Relaxed structures: Pm-3m LaZn(110) on Im-3 IrSb3(110)

6 cells of LaZn(110) on 2 of IrSb3(110), with [1-12] along [001]; the film is strained by +1.5% and +1.5% in the plane and −1.3% along its normal. The learned potential PET-MAD placed the film on the substrate, for up to three pairs of terminations. DFT then relaxed up to 6 Å on each side of the interface, with the rest of the substrate held and the rest of the film rigid, and the same atoms of each slab alone.

The interface (32 Ir, 30 La, 96 Sb and 30 Zn atoms), relaxed in r2SCAN+rVV10:
188
Lattice="5.3639 7.5857 0 -10.7278 7.5857 0 0 0 51.2" pbc="T T F"
Ir -6.73 7.704 6.878
Ir 1.316 7.704 6.878
Sb -8.097 9.713 7.5
Sb -0.051 9.713 7.5
Sb -3.434 4.264 7.565
Sb -6.116 11.849 7.565
Sb -7.981 5.656 7.658
Sb 0.064 5.656 7.658
Sb -1.155 2.585 8.856
Sb -5.291 7.733 8.895
Sb 2.755 7.733 8.895
Sb -3.837 10.17 8.856
Sb -9.662 6.848 9.707
Sb -1.616 6.848 9.707
Ir 1.307 1.918 9.789
Sb -6.34 4.518 9.835
Sb 1.706 4.518 9.835
Ir -3.982 5.663 9.808
Ir -1.374 9.504 9.789
Ir -6.664 13.248 9.808
Sb -7.116 8.934 10.892
Sb 0.93 8.934 10.892
Sb -2.787 3.674 10.965
Sb -5.469 11.26 10.965
Sb 0.048 5.654 11.865
Sb -2.634 13.24 11.865
Sb 0.039 1.798 12.111
Sb 3.682 6.95 12.111
Sb -4.364 6.95 12.111
Sb -2.643 9.383 12.111
Ir -1.341 3.793 13.117
Ir -6.705 7.586 13.117
Ir 1.341 7.586 13.117
Ir -4.023 11.378 13.117
Sb -2.721 5.788 14.124
Sb -9.046 8.221 14.124
Sb -1 8.221 14.124
Sb -5.403 13.374 14.124
Sb -2.721 1.924 14.342
Sb -5.403 9.509 14.342
Sb 0.039 3.919 15.348
Sb -6.364 6.243 15.348
Sb 1.682 6.243 15.348
Sb -2.643 11.505 15.348
Sb -1 0.707 16.45
Ir 1.341 1.896 16.402
Sb -4.364 3.086 16.355
Ir -4.023 5.689 16.402
Ir 4.023 5.689 16.402
Sb -3.682 8.293 16.45
Ir -1.341 9.482 16.402
Sb -7.046 10.671 16.355
Sb -1.682 5.136 17.456
Sb -8.085 7.46 17.456
Sb -0.039 7.46 17.456
Sb -4.364 12.721 17.456
Sb -2.643 1.869 18.462
Sb -5.325 9.455 18.462
Sb 1 3.157 18.68
Sb -5.325 5.591 18.68
Sb 2.721 5.591 18.68
Sb -1.682 10.743 18.68
Ir -1.341 3.793 19.687
Ir -6.705 7.586 19.687
Ir 1.341 7.586 19.687
Ir -4.023 11.378 19.687
Sb -3.682 4.429 20.693
Sb -8.084 9.581 20.693
Sb -0.039 9.581 20.693
Sb -6.364 12.014 20.693
Sb -8.085 5.717 20.912
Sb -0.039 5.717 20.912
Sb -1 2.45 21.918
Sb -5.325 7.712 21.918
Sb 2.721 7.712 21.918
Sb -3.682 10.036 21.918
Sb -9.728 6.879 22.924
Sb -1.682 6.879 22.924
Ir 1.341 1.896 22.971
Sb -6.364 4.5 23.019
Sb 1.682 4.5 23.019
Ir -4.023 5.689 22.971
Ir 4.023 5.689 22.971
Ir -1.341 9.482 22.971
Sb -2.721 3.667 24.025
Sb -7.046 8.928 24.025
Sb 1 8.928 24.025
Sb -5.403 11.252 24.025
Sb -8.007 5.662 25.032
Sb 0.039 5.662 25.032
Sb 0.039 1.798 25.25
Sb 3.682 6.95 25.25
Sb -4.364 6.95 25.25
Sb -2.643 9.383 25.25
Ir -1.341 3.793 26.256
Ir -6.705 7.586 26.256
Ir 1.341 7.586 26.256
Ir -4.023 11.378 26.256
Sb -2.7 5.804 27.238
Sb -1.001 8.209 27.244
Sb -9.05 8.199 27.316
Sb -5.403 13.369 27.332
Sb -2.796 1.981 27.413
Sb -5.484 9.565 27.446
Sb 0.139 3.86 28.42
Sb -6.363 6.224 28.483
Sb 1.74 6.226 28.466
Sb -2.636 11.49 28.508
Sb -4.401 3.149 29.443
Sb -3.71 8.338 29.444
Sb -1.117 0.814 29.474
Ir -4.002 5.715 29.498
Ir -1.325 9.463 29.485
Sb -7.118 10.715 29.529
Ir 4.019 5.703 29.626
Ir -9.409 9.437 29.603
Sb -1.561 5.101 30.392
Sb 0.074 7.492 30.546
Sb -7.867 7.455 30.7
Sb -4.341 12.349 30.79
Sb -5.5 9.212 31.542
Sb -2.624 2.247 31.733
Sb -5.253 5.494 31.83
Sb 2.59 5.836 31.977
Sb -1.372 10.422 31.958
Sb 1.057 2.996 32.098
La -5.348 15.011 32.148
La -2.683 7.253 32.481
Ir -1.321 4.366 32.902
Ir -3.85 10.746 32.978
La -7.73 5.637 33.679
La 0.866 8.138 33.678
Zn -3.652 4.545 33.94
La -6.663 11.309 33.905
Zn 0.775 5.003 34.194
Zn -5.061 8.686 34.22
Zn -8.704 8.873 34.157
Zn 3.484 6.637 34.504
Zn -1.884 9.833 34.467
La -0.887 2.266 34.709
Zn -4.456 6.754 35.8
Zn 1.654 3.332 36.154
La -1.706 5.251 36.154
Zn -1.052 8.356 36.436
La -5.321 3.788 36.649
La -3.823 10.113 36.576
La -5.197 14.858 36.587
La -7.109 8.473 36.701
Zn 2.364 9.442 36.761
Zn -6.611 12.111 36.837
Zn -2.672 13.034 36.807
La 1.573 6.429 36.88
La -0.945 2.237 39.265
Zn -3.627 4.134 39.265
Zn -0.051 5.398 39.265
La -6.309 6.03 39.265
Zn 3.525 6.662 39.265
La -2.733 7.294 39.265
Zn -8.991 7.927 39.265
La 0.843 8.559 39.265
Zn -5.415 9.191 39.265
Zn -1.839 10.455 39.265
La -8.097 11.087 39.265
La -4.521 12.352 39.265
La -1.844 4.764 41.799
La 1.732 6.028 41.799
La -7.208 8.556 41.799
La -3.632 9.821 41.799
La -0.056 11.085 41.799
La -5.42 14.878 41.799
Zn 0.843 2.871 41.931
Zn -4.521 6.664 41.931
Zn -0.945 7.929 41.931
Zn 2.631 9.193 41.931
Zn -6.309 11.722 41.931
Zn -2.733 12.986 41.931
Zn -3.625 4.134 44.324
Zn -0.049 5.398 44.324
Zn 3.527 6.662 44.324
Zn -8.989 7.926 44.324
Zn -5.413 9.191 44.324
Zn -1.837 10.455 44.324
La -0.942 2.24 44.412
La -6.306 6.033 44.412
La -2.73 7.297 44.412
La 0.846 8.561 44.412
La -8.094 11.09 44.412
La -4.518 12.354 44.412

The strained slab of Pm-3m LaZn(110) alone (30 La and 30 Zn atoms), relaxed in r2SCAN+rVV10:
60
Lattice="5.3639 7.5857 0 -10.7278 7.5857 0 0 0 24" pbc="T T F"
La -0.913 2.217 6.829
La -6.277 6.008 6.828
La -2.704 7.277 6.827
La 0.874 8.54 6.827
La -8.069 11.07 6.828
La -4.493 12.332 6.827
Zn -3.594 4.114 6.966
Zn -0.023 5.38 6.964
Zn 3.555 6.643 6.962
Zn -8.96 7.906 6.964
Zn -5.388 9.171 6.965
Zn -1.81 10.435 6.964
Zn 0.871 2.861 9.299
Zn -4.493 6.653 9.296
Zn -0.918 7.919 9.295
Zn 2.657 9.185 9.296
Zn -6.283 11.709 9.296
Zn -2.709 12.974 9.295
La -1.81 4.757 9.448
La 1.764 6.022 9.447
La -7.177 8.545 9.447
La -3.602 9.812 9.447
La -0.025 11.08 9.447
La -5.39 14.871 9.447
La -0.92 2.232 11.998
Zn -3.602 4.128 11.998
Zn -0.026 5.392 11.998
La -6.284 6.025 11.998
Zn 3.55 6.657 11.998
La -2.708 7.289 11.998
Zn -8.966 7.921 11.998
La 0.868 8.553 11.998
Zn -5.39 9.185 11.998
Zn -1.814 10.45 11.998
La -8.072 11.082 11.998
La -4.496 12.346 11.998
La -1.818 4.758 14.532
La 1.758 6.022 14.532
La -7.182 8.551 14.532
La -3.606 9.815 14.532
La -0.03 11.079 14.532
La -5.394 14.872 14.532
Zn 0.868 2.866 14.664
Zn -4.496 6.659 14.664
Zn -0.92 7.923 14.664
Zn 2.656 9.187 14.664
Zn -6.284 11.716 14.664
Zn -2.708 12.98 14.664
La -0.917 2.234 17.145
Zn -3.599 4.128 17.056
Zn -0.024 5.392 17.056
La -6.281 6.027 17.145
Zn 3.552 6.657 17.056
La -2.705 7.291 17.145
Zn -8.963 7.921 17.056
La 0.871 8.556 17.145
Zn -5.388 9.185 17.056
Zn -1.812 10.45 17.056
La -8.069 11.084 17.145
La -4.493 12.348 17.145
